Relaxed structures from a DFT study of the N vacancy at the extrinsic stacking fault on (0001) in GaN (P63mc)

They can include metastable forms and reference structures, such as a clean host or a free molecule. Learned potentials proposed many of the starting structures, and made any amorphous part.

A guest at one site (Ga132N131, charge +1), relaxed in r2SCAN:
263
Lattice="9.551 -5.5143 0 0 11.0286 0 0 0 28.5262" pbc="T T T"
N 4.776 -2.757 1.951
N 7.96 -2.757 1.951
N 0 0 1.952
N 3.184 0 1.952
N 6.367 0 1.952
N 1.592 2.757 1.952
N 4.776 2.757 1.952
N 7.959 2.757 1.951
N 0.001 5.514 1.951
N 3.184 5.514 1.952
N 6.367 5.514 1.951
N 1.592 8.272 1.951
Ga 6.368 -3.676 2.582
Ga 1.592 -0.919 2.583
Ga 4.776 -0.919 2.583
Ga 7.96 -0.919 2.582
Ga 0 1.838 2.583
Ga 3.184 1.838 2.58
Ga 6.368 1.838 2.583
Ga 1.592 4.596 2.583
Ga 4.776 4.596 2.583
Ga 7.959 4.595 2.582
Ga 0 7.353 2.582
Ga 3.184 7.353 2.582
N 6.368 -3.676 4.542
N 1.593 -0.918 4.546
N 4.775 -0.918 4.546
N 7.96 -0.919 4.541
N 0.002 1.839 4.546
N 3.184 1.838 4.547
N 6.366 1.839 4.546
N 1.592 4.594 4.546
N 4.776 4.594 4.546
N 7.959 4.595 4.541
N 0 7.353 4.542
N 3.184 7.353 4.541
Ga 4.776 -2.758 5.172
Ga 7.958 -2.756 5.173
Ga 3.184 0 5.166
Ga 6.37 -0.001 5.172
Ga 1.592 2.758 5.166
Ga 4.776 2.758 5.166
Ga 7.961 2.758 5.173
Ga -0.001 5.515 5.173
Ga 3.184 5.517 5.172
Ga 6.369 5.515 5.173
Ga 9.549 5.513 5.172
Ga 1.592 8.27 5.172
N 4.776 -2.755 7.132
N 7.962 -2.758 7.132
N 3.184 0.005 7.149
N 6.37 -0.001 7.131
N 1.596 2.755 7.149
N 4.771 2.755 7.149
N 7.957 2.756 7.132
N 0.002 5.513 7.132
N 3.184 5.517 7.131
N 6.366 5.513 7.132
N 9.549 5.513 7.131
N 1.592 8.274 7.132
Ga 3.184 1.838 7.73
Ga 6.368 -3.676 7.764
Ga 9.545 -3.683 7.764
Ga 4.785 -0.921 7.763
Ga 7.962 -0.921 7.766
Ga 6.374 1.832 7.763
Ga 1.594 4.604 7.763
Ga 4.773 4.604 7.763
Ga 7.957 4.594 7.766
Ga 0 7.352 7.764
Ga 3.184 7.356 7.766
Ga 1.583 10.107 7.763
N 6.367 -3.676 9.72
N 1.596 -0.901 9.719
N 4.771 -0.901 9.719
N 7.961 -0.92 9.721
N 0.018 1.834 9.719
N 6.35 1.834 9.719
N 1.605 4.583 9.719
N 4.763 4.583 9.719
N 7.958 4.595 9.721
N 0 7.353 9.72
N 3.184 7.355 9.721
Ga 7.959 -2.755 10.366
Ga 3.184 -0.012 10.367
Ga 6.373 -0.003 10.37
Ga 9.549 -0.001 10.366
Ga 1.582 2.763 10.366
Ga 4.785 2.763 10.366
Ga 7.96 2.76 10.366
Ga 3.184 5.521 10.37
Ga 6.369 5.514 10.366
Ga 9.545 5.511 10.371
Ga 1.593 8.27 10.366
Ga 4.774 8.27 10.366
N 4.776 -2.753 12.311
N 7.962 -2.76 12.311
N 3.184 0.014 12.299
N 6.369 -0.001 12.314
N 1.604 2.75 12.299
N 4.763 2.75 12.299
N 7.956 2.755 12.311
N 0.004 5.513 12.311
N 3.184 5.517 12.314
N 6.363 5.513 12.311
N 9.549 5.513 12.314
N 1.591 8.275 12.311
Ga 6.37 -1.839 12.966
Ga 9.548 -1.836 12.96
Ga 1.585 0.916 12.966
Ga 4.782 0.916 12.966
Ga 7.961 0.918 12.966
Ga 3.184 3.683 12.966
Ga 6.37 3.678 12.96
Ga 9.548 3.675 12.966
Ga 1.592 6.436 12.966
Ga 4.775 6.436 12.966
Ga 7.957 6.432 12.966
Ga 3.184 9.187 12.96
N 3.183 -1.833 14.903
N 6.369 -1.839 14.909
N 1.592 0.919 14.906
N 4.775 0.919 14.906
N 7.96 0.918 14.909
N 0.004 3.674 14.903
N 3.183 3.675 14.906
N 6.363 3.674 14.903
N 9.549 3.676 14.909
N 1.592 6.435 14.909
N 4.775 6.435 14.909
N 7.958 6.432 14.909
Ga 6.367 -3.676 15.562
Ga 9.55 -3.678 15.56
Ga 4.777 -0.919 15.56
Ga 7.961 -0.92 15.559
Ga 3.183 1.838 15.56
Ga 6.368 1.837 15.56
Ga 1.592 4.597 15.56
Ga 4.774 4.597 15.56
Ga 7.957 4.594 15.559
Ga 0 7.352 15.562
Ga 3.183 7.355 15.559
Ga 1.59 10.109 15.56
N 6.367 -3.676 17.507
N 1.591 -0.919 17.504
N 4.775 -0.919 17.504
N 7.96 -0.92 17.504
N 0 1.838 17.504
N 3.183 1.838 17.504
N 6.367 1.838 17.504
N 1.592 4.595 17.504
N 4.775 4.595 17.504
N 7.957 4.594 17.504
N 0 7.352 17.507
N 3.183 7.354 17.504
Ga 4.775 -2.757 18.157
Ga 7.959 -2.758 18.157
Ga 3.183 0 18.156
Ga 6.368 -0.001 18.155
Ga 1.592 2.757 18.156
Ga 4.775 2.757 18.156
Ga 7.959 2.757 18.157
Ga 0 5.514 18.157
Ga 3.183 5.515 18.155
Ga 6.367 5.514 18.157
Ga 9.55 5.514 18.155
Ga 1.591 8.272 18.157
N 4.775 -2.757 20.103
N 7.959 -2.758 20.103
N -0.001 0 20.102
N 3.183 0 20.102
N 6.367 0 20.102
N 1.592 2.757 20.102
N 4.775 2.757 20.102
N 7.959 2.757 20.103
N 0 5.514 20.103
N 3.183 5.514 20.102
N 6.367 5.514 20.103
N 1.592 8.271 20.103
Ga 6.367 -3.677 20.748
Ga 1.592 -0.919 20.748
Ga 4.775 -0.919 20.748
Ga 7.959 -0.919 20.748
Ga 0 1.838 20.748
Ga 3.183 1.838 20.748
Ga 6.367 1.838 20.748
Ga 1.592 4.595 20.748
Ga 4.775 4.595 20.748
Ga 7.959 4.595 20.748
Ga 0 7.352 20.748
Ga 3.183 7.352 20.748
N 6.367 -3.676 22.697
N 1.592 -0.919 22.697
N 4.775 -0.919 22.697
N 7.959 -0.919 22.697
N 0 1.838 22.697
N 3.184 1.838 22.697
N 6.367 1.838 22.697
N 1.592 4.595 22.697
N 4.775 4.595 22.697
N 7.959 4.595 22.697
N 0 7.352 22.697
N 3.184 7.352 22.697
Ga 4.775 -2.757 23.339
Ga 7.959 -2.757 23.339
Ga 0 0 23.339
Ga 3.184 0 23.339
Ga 6.367 0 23.339
Ga 1.592 2.757 23.339
Ga 4.775 2.757 23.339
Ga 7.959 2.757 23.339
Ga 0 5.514 23.339
Ga 3.184 5.514 23.339
Ga 6.367 5.514 23.339
Ga 1.592 8.271 23.339
N 4.775 -2.757 25.291
N 7.959 -2.757 25.291
N 0 0 25.291
N 3.184 0 25.291
N 6.367 0 25.291
N 1.592 2.757 25.291
N 4.775 2.757 25.291
N 7.959 2.757 25.291
N 0 5.514 25.291
N 3.184 5.514 25.291
N 6.367 5.514 25.291
N 1.592 8.271 25.291
Ga 6.367 -3.676 25.929
Ga 1.592 -0.919 25.929
Ga 4.776 -0.919 25.929
Ga 7.959 -0.919 25.929
Ga 0 1.838 25.929
Ga 3.184 1.838 25.93
Ga 6.367 1.838 25.929
Ga 1.592 4.595 25.929
Ga 4.775 4.595 25.929
Ga 7.959 4.595 25.929
Ga 0 7.352 25.929
Ga 3.184 7.352 25.929
N 6.368 -3.676 27.885
N 1.592 -0.919 27.885
N 4.776 -0.919 27.885
N 7.959 -0.919 27.885
N 0 1.838 27.885
N 3.184 1.838 27.885
N 6.367 1.838 27.885
N 1.592 4.595 27.885
N 4.776 4.595 27.885
N 7.959 4.595 27.885
N 0 7.352 27.885
N 3.184 7.352 27.885
Ga 4.776 -2.757 28.519
Ga 7.959 -2.757 28.519
Ga 0 0 28.519
Ga 3.184 0 28.519
Ga 6.367 0 28.519
Ga 1.592 2.757 28.519
Ga 4.776 2.757 28.519
Ga 7.959 2.757 28.519
Ga 0 5.514 28.519
Ga 3.184 5.514 28.519
Ga 6.367 5.514 28.519
Ga 1.592 8.272 28.519

A guest at one site (Ga132N131, charge +1), relaxed in r2SCAN:
263
Lattice="9.551 -5.5143 0 0 11.0286 0 0 0 28.5262" pbc="T T T"
N 4.775 -2.756 1.941
N 7.965 -2.775 1.94
N 3.166 0.004 1.94
N 6.368 0 1.942
N 1.587 2.739 1.94
N 4.777 2.758 1.941
N 7.972 2.771 1.94
N 0.001 5.513 1.941
N 3.184 5.514 1.942
N 6.386 5.518 1.94
N 1.58 8.285 1.94
Ga 6.362 -3.673 2.591
Ga 1.601 -0.924 2.591
Ga 4.776 -0.922 2.589
Ga 7.962 -0.918 2.589
Ga 0.001 1.846 2.59
Ga 3.19 1.841 2.591
Ga 6.366 1.839 2.589
Ga 1.59 4.596 2.589
Ga 4.776 4.593 2.589
Ga 7.95 4.59 2.591
Ga 0.001 7.346 2.591
Ga 3.186 7.354 2.589
N 6.365 -3.675 4.533
N 1.582 -0.913 4.522
N 4.773 -0.917 4.532
N 7.96 -0.923 4.532
N 0 1.826 4.522
N 3.187 1.84 4.533
N 6.371 1.84 4.532
N 1.592 4.592 4.532
N 4.779 4.597 4.532
N 7.97 4.601 4.522
N 0 7.349 4.533
N 3.181 7.354 4.532
Ga 4.773 -2.755 5.186
Ga 7.953 -2.757 5.183
Ga 0 0 5.198
Ga 3.188 0.006 5.183
Ga 6.368 0 5.183
Ga 1.599 2.757 5.183
Ga 4.779 2.759 5.186
Ga 7.963 2.751 5.183
Ga 0 5.51 5.186
Ga 3.184 5.514 5.183
Ga 6.364 5.52 5.183
Ga 1.589 8.266 5.183
N 4.776 -2.757 7.127
N 7.962 -2.759 7.124
N 0 0 7.131
N 3.181 -0.001 7.124
N 6.368 0 7.126
N 1.59 2.755 7.124
N 4.776 2.757 7.127
N 7.96 2.76 7.124
N 0 5.515 7.127
N 3.184 5.514 7.126
N 6.37 5.513 7.124
N 1.592 8.274 7.124
Ga 6.368 -3.676 7.777
Ga 1.593 -0.92 7.782
Ga 4.776 -0.919 7.777
Ga 7.96 -0.919 7.777
Ga 0 1.839 7.782
Ga 3.184 1.838 7.777
Ga 6.368 1.838 7.777
Ga 1.592 4.595 7.777
Ga 4.776 4.595 7.777
Ga 7.959 4.595 7.782
Ga 0 7.353 7.777
Ga 3.184 7.352 7.777
N 6.368 -3.676 9.721
N 1.592 -0.919 9.724
N 4.775 -0.918 9.721
N 7.959 -0.92 9.721
N 0 1.838 9.724
N 3.184 1.838 9.721
N 6.368 1.838 9.721
N 1.592 4.595 9.721
N 4.776 4.596 9.721
N 7.96 4.595 9.724
N 0 7.353 9.721
N 3.183 7.353 9.721
Ga 4.776 -2.757 10.368
Ga 7.959 -2.757 10.37
Ga 0 0 10.371
Ga 3.184 0 10.37
Ga 6.368 0 10.368
Ga 1.593 2.757 10.37
Ga 4.776 2.757 10.368
Ga 7.96 2.757 10.37
Ga 0 5.514 10.368
Ga 3.184 5.514 10.368
Ga 6.367 5.515 10.37
Ga 1.592 8.271 10.37
N 4.776 -2.757 12.317
N 7.959 -2.757 12.318
N 0 0 12.319
N 3.184 0 12.318
N 6.368 0 12.317
N 1.592 2.757 12.318
N 4.776 2.757 12.317
N 7.96 2.757 12.318
N 0 5.514 12.317
N 3.184 5.514 12.317
N 6.368 5.515 12.318
N 1.592 8.271 12.318
Ga 7.959 -4.595 12.964
Ga 3.184 -1.838 12.964
Ga 6.367 -1.838 12.963
Ga 1.592 0.919 12.964
Ga 4.776 0.919 12.963
Ga 7.96 0.919 12.963
Ga 0 3.676 12.964
Ga 3.184 3.676 12.963
Ga 6.368 3.676 12.964
Ga 1.592 6.433 12.963
Ga 4.776 6.434 12.963
Ga 0 9.19 12.964
N 7.959 -4.595 14.915
N 3.184 -1.838 14.915
N 6.367 -1.838 14.915
N 1.592 0.919 14.915
N 4.776 0.919 14.915
N 7.959 0.919 14.915
N 0 3.676 14.915
N 3.184 3.676 14.915
N 6.368 3.676 14.915
N 1.592 6.433 14.915
N 4.776 6.433 14.915
N 0 9.19 14.915
Ga 6.367 -3.676 15.557
Ga 1.592 -0.919 15.558
Ga 4.776 -0.919 15.557
Ga 7.959 -0.919 15.557
Ga 0 1.838 15.557
Ga 3.184 1.838 15.557
Ga 6.368 1.838 15.557
Ga 1.592 4.595 15.557
Ga 4.776 4.595 15.557
Ga 7.959 4.595 15.558
Ga 0 7.352 15.557
Ga 3.184 7.352 15.557
N 6.367 -3.676 17.511
N 1.592 -0.919 17.512
N 4.776 -0.919 17.511
N 7.959 -0.919 17.511
N 0 1.838 17.512
N 3.184 1.838 17.511
N 6.368 1.838 17.511
N 1.592 4.595 17.511
N 4.776 4.595 17.511
N 7.959 4.595 17.512
N 0 7.352 17.511
N 3.184 7.352 17.511
Ga 4.776 -2.757 18.152
Ga 7.959 -2.757 18.152
Ga 0 0 18.152
Ga 3.184 0 18.152
Ga 6.367 0 18.152
Ga 1.592 2.757 18.152
Ga 4.776 2.757 18.152
Ga 7.959 2.757 18.152
Ga 0 5.514 18.152
Ga 3.184 5.514 18.152
Ga 6.368 5.514 18.152
Ga 1.592 8.271 18.152
N 4.776 -2.757 20.107
N 7.959 -2.757 20.107
N 0 0 20.108
N 3.184 0 20.107
N 6.368 0 20.107
N 1.592 2.757 20.107
N 4.776 2.757 20.107
N 7.959 2.757 20.107
N 0 5.514 20.107
N 3.184 5.514 20.107
N 6.368 5.514 20.107
N 1.592 8.271 20.107
Ga 6.368 -3.676 20.742
Ga 1.592 -0.919 20.741
Ga 4.776 -0.919 20.741
Ga 7.959 -0.919 20.741
Ga 0 1.838 20.741
Ga 3.184 1.838 20.741
Ga 6.368 1.838 20.741
Ga 1.592 4.595 20.741
Ga 4.776 4.595 20.741
Ga 7.959 4.595 20.741
Ga 0 7.352 20.741
Ga 3.184 7.352 20.741
N 6.368 -3.676 22.7
N 1.592 -0.919 22.7
N 4.775 -0.919 22.699
N 7.959 -0.92 22.699
N 0 1.838 22.7
N 3.184 1.838 22.7
N 6.368 1.838 22.699
N 1.592 4.595 22.699
N 4.776 4.596 22.699
N 7.96 4.595 22.7
N 0 7.353 22.7
N 3.183 7.352 22.699
Ga 4.775 -2.757 23.33
Ga 7.959 -2.757 23.331
Ga 0 0 23.328
Ga 3.184 0 23.331
Ga 6.368 0 23.33
Ga 1.592 2.757 23.331
Ga 4.776 2.757 23.33
Ga 7.959 2.757 23.331
Ga 0 5.514 23.33
Ga 3.184 5.514 23.33
Ga 6.367 5.514 23.331
Ga 1.592 8.271 23.331
N 4.776 -2.757 25.289
N 7.961 -2.758 25.293
N 0 0 25.294
N 3.183 -0.001 25.293
N 6.368 0 25.289
N 1.591 2.756 25.293
N 4.776 2.757 25.289
N 7.96 2.759 25.293
N 0 5.514 25.289
N 3.184 5.514 25.289
N 6.369 5.514 25.293
N 1.592 8.273 25.293
Ga 6.366 -3.675 25.92
Ga 1.593 -0.919 25.914
Ga 4.777 -0.92 25.92
Ga 7.959 -0.918 25.92
Ga 0 1.839 25.914
Ga 3.186 1.839 25.92
Ga 6.367 1.837 25.92
Ga 1.592 4.596 25.92
Ga 4.775 4.595 25.92
Ga 7.959 4.595 25.914
Ga 0 7.35 25.92
Ga 3.185 7.352 25.92
N 6.366 -3.675 27.878
N 1.588 -0.917 27.897
N 4.774 -0.918 27.88
N 7.96 -0.922 27.88
N 0 1.833 27.896
N 3.186 1.839 27.878
N 6.37 1.839 27.88
N 1.592 4.593 27.88
N 4.778 4.596 27.88
N 7.964 4.598 27.897
N 0 7.35 27.878
N 3.182 7.354 27.88
Ga 4.773 -2.756 28.513
Ga 7.951 -2.755 28.511
Ga 0 0 28.475
Ga 3.191 0.006 28.511
Ga 6.368 0 28.512
Ga 7.962 2.748 28.511
Ga 1.601 2.76 28.511
Ga 4.779 2.759 28.513
Ga 0 5.511 28.513
Ga 3.184 5.514 28.512
Ga 6.361 5.521 28.511
Ga 1.59 8.262 28.511

A guest at one site (Ga132N131, charge +1), relaxed in r2SCAN:
263
Lattice="9.551 -5.5143 0 0 11.0286 0 0 0 28.5262" pbc="T T T"
Ga 3.183 -0.009 -0.002
Ga 6.372 -0.003 -0.001
Ga 1.583 2.762 -0.002
Ga 4.783 2.762 -0.002
Ga 3.183 5.521 -0.001
Ga 9.545 5.511 -0.001
N 4.775 -2.753 1.94
N 7.962 -2.758 1.94
N 3.183 0.012 1.929
N 6.37 -0.001 1.94
N 1.602 2.751 1.929
N 4.765 2.751 1.929
N 7.956 2.756 1.94
N 0.003 5.512 1.94
N 3.183 5.518 1.94
N 6.364 5.513 1.94
N 9.548 5.513 1.94
N 1.592 8.275 1.94
Ga 6.367 -3.676 2.591
Ga 9.547 -3.682 2.59
Ga 4.782 -0.919 2.59
Ga 7.962 -0.921 2.593
Ga 3.183 1.838 2.606
Ga 6.37 1.833 2.59
Ga 1.595 4.601 2.59
Ga 4.772 4.601 2.59
Ga 7.955 4.594 2.593
Ga 0 7.353 2.591
Ga 3.183 7.357 2.593
Ga 1.585 10.11 2.59
N 6.367 -3.676 4.533
N 1.594 -0.917 4.531
N 4.773 -0.917 4.531
N 7.959 -0.919 4.535
N 0.002 1.839 4.531
N 3.183 1.838 4.538
N 6.364 1.839 4.531
N 1.592 4.593 4.531
N 4.775 4.593 4.531
N 7.959 4.596 4.535
N 0 7.353 4.533
N 3.183 7.352 4.535
Ga 4.775 -2.757 5.185
Ga 7.959 -2.757 5.185
Ga 0 0 5.185
Ga 3.183 -0.001 5.189
Ga 6.367 0 5.185
Ga 1.59 2.758 5.189
Ga 4.776 2.758 5.189
Ga 7.959 2.757 5.185
Ga 0 5.515 5.185
Ga 3.183 5.514 5.185
Ga 6.367 5.515 5.185
Ga 1.591 8.272 5.185
N 4.775 -2.756 7.128
N 7.959 -2.757 7.128
N 0 0 7.128
N 3.183 0 7.131
N 6.367 0 7.128
N 1.592 2.757 7.131
N 4.775 2.757 7.131
N 7.958 2.757 7.128
N 0 5.514 7.128
N 3.183 5.514 7.128
N 6.366 5.514 7.128
N 1.591 8.272 7.128
Ga 6.367 -3.676 7.777
Ga 1.591 -0.919 7.779
Ga 4.776 -0.919 7.779
Ga 7.959 -0.919 7.777
Ga -0.001 1.838 7.779
Ga 3.183 1.838 7.78
Ga 6.367 1.838 7.779
Ga 1.592 4.596 7.779
Ga 4.775 4.596 7.779
Ga 7.959 4.595 7.777
Ga 0 7.353 7.777
Ga 3.183 7.353 7.777
N 6.367 -3.676 9.724
N 1.592 -0.919 9.725
N 4.775 -0.919 9.725
N 7.959 -0.919 9.724
N 0 1.838 9.725
N 3.183 1.838 9.726
N 6.367 1.838 9.725
N 1.592 4.596 9.725
N 4.775 4.596 9.725
N 7.959 4.596 9.724
N 0 7.353 9.724
N 3.183 7.353 9.724
Ga 4.775 -2.757 10.368
Ga 7.959 -2.757 10.368
Ga 0 0 10.368
Ga 3.183 0 10.369
Ga 6.367 0 10.368
Ga 1.591 2.758 10.369
Ga 4.775 2.758 10.369
Ga 7.959 2.758 10.368
Ga 0 5.515 10.368
Ga 3.183 5.515 10.368
Ga 6.367 5.515 10.368
Ga 1.592 8.271 10.368
N 4.775 -2.757 12.319
N 7.959 -2.757 12.319
N 0 0 12.319
N 3.183 0 12.32
N 6.367 0 12.319
N 1.591 2.757 12.32
N 4.775 2.757 12.32
N 7.959 2.758 12.319
N 0 5.515 12.319
N 3.183 5.515 12.319
N 6.367 5.515 12.319
N 1.592 8.272 12.319
Ga 7.959 -4.595 12.962
Ga 3.183 -1.838 12.962
Ga 6.367 -1.838 12.962
Ga 1.591 0.919 12.962
Ga 4.775 0.919 12.962
Ga 7.959 0.919 12.962
Ga 0 3.677 12.962
Ga 3.183 3.676 12.962
Ga 6.367 3.677 12.962
Ga 1.591 6.434 12.962
Ga 4.775 6.434 12.962
Ga 0 9.191 12.962
N 7.959 -4.595 14.916
N 3.183 -1.838 14.916
N 6.367 -1.838 14.916
N 1.592 0.919 14.916
N 4.775 0.919 14.916
N 7.959 0.919 14.916
N 0 3.677 14.916
N 3.183 3.676 14.916
N 6.367 3.677 14.916
N 1.591 6.434 14.916
N 4.775 6.434 14.916
N 0 9.191 14.916
Ga 6.367 -3.676 15.555
Ga 1.591 -0.919 15.555
Ga 4.775 -0.919 15.555
Ga 7.959 -0.919 15.555
Ga 0 1.838 15.555
Ga 3.183 1.838 15.555
Ga 6.367 1.838 15.555
Ga 1.591 4.595 15.555
Ga 4.775 4.595 15.555
Ga 7.959 4.596 15.555
Ga 0 7.353 15.555
Ga 3.183 7.353 15.555
N 6.367 -3.676 17.512
N 1.591 -0.919 17.513
N 4.775 -0.919 17.513
N 7.959 -0.919 17.513
N 0 1.838 17.513
N 3.183 1.838 17.513
N 6.367 1.838 17.513
N 1.591 4.595 17.513
N 4.775 4.595 17.513
N 7.959 4.596 17.513
N 0 7.353 17.512
N 3.183 7.353 17.513
Ga 4.775 -2.757 18.149
Ga 7.959 -2.757 18.149
Ga 0 0 18.15
Ga 3.183 0 18.149
Ga 6.367 0 18.15
Ga 1.591 2.757 18.149
Ga 4.775 2.757 18.149
Ga 7.959 2.757 18.149
Ga 0 5.515 18.149
Ga 3.183 5.514 18.15
Ga 6.367 5.515 18.149
Ga 1.591 8.272 18.149
N 4.775 -2.756 20.107
N 7.959 -2.757 20.107
N 0 0 20.108
N 3.183 0 20.108
N 6.367 0 20.108
N 1.592 2.757 20.108
N 4.775 2.757 20.108
N 7.958 2.757 20.107
N 0 5.514 20.107
N 3.183 5.514 20.108
N 6.366 5.514 20.107
N 1.591 8.272 20.107
Ga 6.367 -3.676 20.738
Ga 1.591 -0.919 20.738
Ga 4.775 -0.919 20.738
Ga 7.959 -0.919 20.738
Ga -0.001 1.838 20.738
Ga 3.183 1.838 20.736
Ga 6.367 1.838 20.738
Ga 1.591 4.596 20.738
Ga 4.775 4.596 20.738
Ga 7.958 4.595 20.738
Ga 0 7.353 20.738
Ga 3.183 7.353 20.738
N 6.367 -3.676 22.697
N 1.593 -0.918 22.701
N 4.774 -0.918 22.701
N 7.959 -0.919 22.697
N 0.001 1.839 22.701
N 3.183 1.838 22.702
N 6.365 1.839 22.701
N 1.592 4.594 22.701
N 4.775 4.594 22.701
N 7.959 4.595 22.697
N 0 7.353 22.697
N 3.183 7.353 22.697
Ga 7.957 -2.756 23.328
Ga 3.183 0 23.322
Ga 6.369 -0.001 23.327
Ga 9.549 0.001 23.328
Ga 1.591 2.758 23.322
Ga 4.775 2.758 23.322
Ga 7.96 2.758 23.328
Ga 3.183 5.517 23.327
Ga 6.368 5.515 23.328
Ga 9.549 5.513 23.327
Ga 1.591 8.27 23.328
Ga 4.775 8.27 23.328
N 4.775 -2.754 25.287
N 7.961 -2.758 25.287
N 3.183 0.005 25.304
N 6.369 -0.001 25.286
N 1.596 2.755 25.304
N 4.771 2.755 25.304
N 7.957 2.756 25.287
N 0.002 5.513 25.287
N 3.183 5.517 25.286
N 6.365 5.513 25.287
N 9.549 5.513 25.286
N 1.591 8.274 25.287
Ga 6.367 -3.676 25.92
Ga 9.544 -3.682 25.919
Ga 4.784 -0.921 25.919
Ga 7.962 -0.92 25.921
Ga 3.183 1.838 25.883
Ga 6.374 1.832 25.919
Ga 1.593 4.605 25.919
Ga 4.773 4.605 25.919
Ga 7.956 4.594 25.921
Ga 0 7.353 25.92
Ga 3.183 7.356 25.921
Ga 1.582 10.107 25.919
N 6.367 -3.676 27.875
N 1.597 -0.901 27.874
N 4.77 -0.901 27.874
N 7.96 -0.92 27.875
N 0.018 1.834 27.874
N 6.349 1.834 27.874
N 1.604 4.582 27.874
N 4.763 4.582 27.874
N 7.957 4.595 27.875
N 0 7.353 27.875
N 3.183 7.354 27.875
Ga 7.959 -2.754 28.523
Ga 9.548 -0.001 28.523
Ga 7.959 2.76 28.523
Ga 6.369 5.513 28.523
Ga 1.594 8.27 28.523
Ga 4.773 8.271 28.523
